Relaxed crystal structures

VF2 (P-3m1), relaxed in r2SCAN+U+rVV10:
{"group": "P-3m1", "cell": {"a": 3.245, "c": 4.007}, "sites": [["V", "1a", 0, 0, 0], ["F", "2d", "1/3", "2/3", 0.2337]]}

PtVF8 (Pmna), relaxed in r2SCAN+U+rVV10:
{"group": "Pmna", "cell": {"a": 5.437, "b": 9.407, "c": 4.655}, "sites": [["V", "2a", 0, 0, 0], ["Pt", "2d", 0, 0.5, 0], ["F", "4g", 0.25, 0.0739, 0.25], ["F", "4h", 0, 0.1566, 0.8045], ["F", "4g", 0.25, 0.5908, 0.25], ["F", "4h", 0, 0.6524, 0.7282]]}

Li2VF6 (R-3), relaxed in r2SCAN+U+rVV10:
{"group": "R-3", "cell": {"a": 5.118, "c": 13.005}, "sites": [["V", "3a", 0, 0, 0], ["Li", "6c", 0, 0, 0.3338], ["F", "18f", 0.3088, -0.0011, 0.0737]]}

VF2 (Pmmn), relaxed in r2SCAN+U+rVV10:
{"group": "Pmmn", "origin": 2, "cell": {"a": 4.155, "b": 3.287, "c": 5.266}, "sites": [["V", "2b", 0.25, 0.75, 0.1926], ["F", "2a", 0.25, 0.25, 0.9177], ["F", "2a", 0.25, 0.25, 0.4133]]}

GeVF8 (Pmna), relaxed in r2SCAN+U+rVV10:
{"group": "Pmna", "cell": {"a": 5.422, "b": 9.611, "c": 4.536}, "sites": [["V", "2a", 0, 0, 0], ["Ge", "2d", 0, 0.5, 0], ["F", "4g", 0.25, 0.0783, 0.25], ["F", "4h", 0, 0.1483, 0.7839], ["F", "4g", 0.25, 0.5732, 0.25], ["F", "4h", 0, 0.6494, 0.8012]]}

VSiF8 (Pmna), relaxed in r2SCAN+U+rVV10:
{"group": "Pmna", "cell": {"a": 5.235, "b": 9.705, "c": 4.506}, "sites": [["V", "2a", 0, 0, 0], ["Si", "2d", 0, 0.5, 0], ["F", "4g", 0.25, 0.0835, 0.25], ["F", "4h", 0, 0.144, 0.7734], ["F", "4g", 0.25, 0.5584, 0.25], ["F", "4h", 0, 0.6453, 0.8435]]}

SnVF8 (Pmna), relaxed in r2SCAN+U+rVV10:
{"group": "Pmna", "cell": {"a": 5.625, "b": 9.574, "c": 4.743}, "sites": [["V", "2a", 0, 0, 0], ["Sn", "2d", 0, 0.5, 0], ["F", "4g", 0.25, 0.0656, 0.25], ["F", "4h", 0, 0.1572, 0.8209], ["F", "4g", 0.25, 0.5909, 0.25], ["F", "4h", 0, 0.651, 0.7443]]}
